Relaxed crystal structures

Cs2SiF6 (P-3m1), relaxed in r2SCAN:
{"group": "P-3m1", "cell": {"a": 6.059, "c": 4.933}, "sites": [["Si", "1a", 0, 0, 0], ["Cs", "2d", "1/3", "2/3", 0.6991], ["F", "6i", 0.1335, 0.8665, 0.1965]]}

CsHfF5 (P4/m), relaxed in r2SCAN:
{"group": "P4/m", "cell": {"a": 6.051, "c": 4.138}, "sites": [["Hf", "1a", 0, 0, 0], ["Cs", "1d", 0.5, 0.5, 0.5], ["F", "1b", 0, 0, 0.5], ["F", "4j", 0.2428, 0.2177, 0]]}
